Computed properties of YPd2Tl3 (P6/mmm)

YPd2Tl3 was derived from YPd2Al3 (P6/mmm; itself a constructed crystal) by replacing Al by Tl.

Our DFT code relaxed the cell in r2SCAN, with our DFT code's soft PAW datasets, plane waves to 500 eV, Gaussian smearing of 0.1 eV. A copy was also relaxed with the hybrid HSE06 (our DFT code), PBEsol (our DFT code) and the machine-learned potential PET-OMAD-S.

Computing times, on virtual CPUs of a shared AMD EPYC server
Method | k-points | One run
r2SCAN (our DFT code) | 8×8×9 | 39 s on 1 CPU
r2SCAN (VASP) | 8×8×9 | not given
PBEsol (our DFT code) | 8×8×9 | 24 s on 1 CPU
MN12-L (VASP) | 8×8×9 | not given
r2SCAN+D3(BJ) (our DFT code) | 8×8×9 | 23 s on 1 CPU
HSE06 (our DFT code) | 7×7×7 | 40 s on 6 CPUs
PET-OMAD-S | n/a | under 1 s on 1 CPU
One run is the wall time to compute the 6-atom cell from scratch, at fixed geometry with those k-points, plus any analysis of its bands, orbitals and charges, which differs between methods.

A machine-learned potential finds that this structure, once disturbed, distorts and gains at least 175 meV per atom. HSE06 tends to make a metal's bands too wide and its moments too large, so a GGA is often nearer to measurement. The density of states is a broadened average over interpolated bands, and can be 20% or more from the value at the Fermi level itself.

Property | r2SCAN | HSE06 | PBEsol | PET-OMAD-S
Formation energy (eV/atom) | −0.183 | −0.309 | −0.178 | −0.201
Volume per atom (Å³) | 22.76 | 22.67 | 22.17 | 22.14
Bulk modulus (GPa) | n/a | n/a | 88 | 89
Density of states at E_F (states/eV per atom) | 0.44 | 0.37 | 0.46 | n/a
Shear modulus (GPa) | n/a | n/a | 30 | 28
Debye temperature from elasticity (K) | n/a | n/a | 194 | 188
Highest phonon at Γ (cm⁻¹) | n/a | 183 | 190 | 188

It has no band gap in r2SCAN. It has none in HSE06 either.

At 0 K, PBEsol finds it unstable, with imaginary vibration at the zone centre (down to 60i cm⁻¹).

{"space_group": "P6/mmm (No. 191)", "abc_angstrom": [5.926, 5.926, 4.49], "angles": [90, 90, 120], "sites": [["Tl", "3g", 0, 0.5, 0.5], ["Y", "1a", 0, 0, 0], ["Pd", "2c", 0.3333, 0.6667, 0]]}